Relaxed structures: Fm-3m LuN(100) on Fd-3m C(100)

5 cells of LuN(100) on 9 of C(100), with [031] along [011]; the film is strained by +1.2% and +1.2% in the plane and −0.2% along its normal. The learned potential PET-MAD placed the film on the substrate, for up to three pairs of terminations. DFT then relaxed up to 6 Å on each side of the interface, with the rest of the substrate held and the rest of the film rigid, and the same atoms of each slab alone.

The strained slab of Fm-3m LuN(100) alone (50 Lu and 50 N atoms), relaxed in r2SCAN+rVV10:
100
Lattice="7.5494 0 0 0 7.5494 0 0 0 34.56" pbc="T T F"
N 2.504 0.014 6.798
Lu 0.239 0.767 6.776
N 5.524 1.524 6.798
Lu 3.259 2.277 6.776
N 0.995 3.034 6.798
Lu 6.279 3.787 6.776
N 4.015 4.544 6.798
Lu 1.749 5.297 6.776
N 7.034 6.054 6.798
Lu 4.769 6.807 6.776
N 0.24 0.768 9.048
N 3.26 2.278 9.048
N 6.279 3.788 9.048
N 1.749 5.298 9.048
N 4.769 6.808 9.048
Lu 2.504 0.012 9.055
Lu 5.523 1.522 9.055
Lu 0.994 3.031 9.055
Lu 4.014 4.541 9.055
Lu 7.033 6.051 9.056
N 2.504 0.013 11.397
Lu 0.239 0.768 11.397
N 5.524 1.523 11.397
Lu 3.259 2.278 11.397
N 0.994 3.032 11.397
Lu 6.279 3.787 11.397
N 4.014 4.542 11.397
Lu 1.749 5.297 11.397
N 7.034 6.052 11.397
Lu 4.769 6.807 11.397
Lu 2.504 0.013 13.751
N 0.239 0.768 13.751
Lu 5.524 1.523 13.751
N 3.259 2.278 13.751
Lu 0.994 3.032 13.751
N 6.279 3.787 13.751
Lu 4.014 4.542 13.751
N 1.749 5.297 13.751
Lu 7.034 6.052 13.751
N 4.769 6.807 13.751
N 2.504 0.013 16.104
Lu 0.239 0.768 16.104
N 5.524 1.523 16.104
Lu 3.259 2.278 16.104
N 0.994 3.032 16.104
Lu 6.279 3.787 16.104
N 4.014 4.542 16.104
Lu 1.749 5.297 16.104
N 7.034 6.052 16.104
Lu 4.769 6.807 16.104
Lu 2.504 0.013 18.458
N 0.239 0.768 18.458
Lu 5.524 1.523 18.458
N 3.259 2.278 18.458
Lu 0.994 3.032 18.458
N 6.279 3.787 18.458
Lu 4.014 4.542 18.458
N 1.749 5.297 18.458
Lu 7.034 6.052 18.458
N 4.769 6.807 18.458
N 2.504 0.013 20.811
Lu 0.239 0.768 20.811
N 5.524 1.523 20.811
Lu 3.259 2.278 20.811
N 0.994 3.032 20.811
Lu 6.279 3.787 20.811
N 4.014 4.542 20.811
Lu 1.749 5.297 20.811
N 7.034 6.052 20.811
Lu 4.769 6.807 20.811
Lu 2.504 0.013 23.165
N 0.239 0.768 23.165
Lu 5.524 1.523 23.165
N 3.259 2.278 23.165
Lu 0.994 3.032 23.165
N 6.279 3.787 23.165
Lu 4.014 4.542 23.165
N 1.749 5.297 23.165
Lu 7.034 6.052 23.165
N 4.769 6.807 23.165
N 2.504 0.014 25.517
Lu 0.241 0.767 25.496
N 5.523 1.524 25.517
Lu 3.261 2.276 25.496
N 0.994 3.034 25.517
Lu 6.28 3.786 25.496
N 4.014 4.544 25.517
Lu 1.751 5.296 25.496
N 7.033 6.054 25.517
Lu 4.771 6.806 25.496
Lu 2.505 0.012 27.784
N 0.241 0.768 27.788
Lu 5.524 1.522 27.784
N 3.26 2.278 27.788
Lu 0.995 3.032 27.784
N 6.28 3.788 27.788
Lu 4.014 4.542 27.784
N 1.751 5.298 27.788
Lu 7.034 6.052 27.784
N 4.77 6.808 27.788
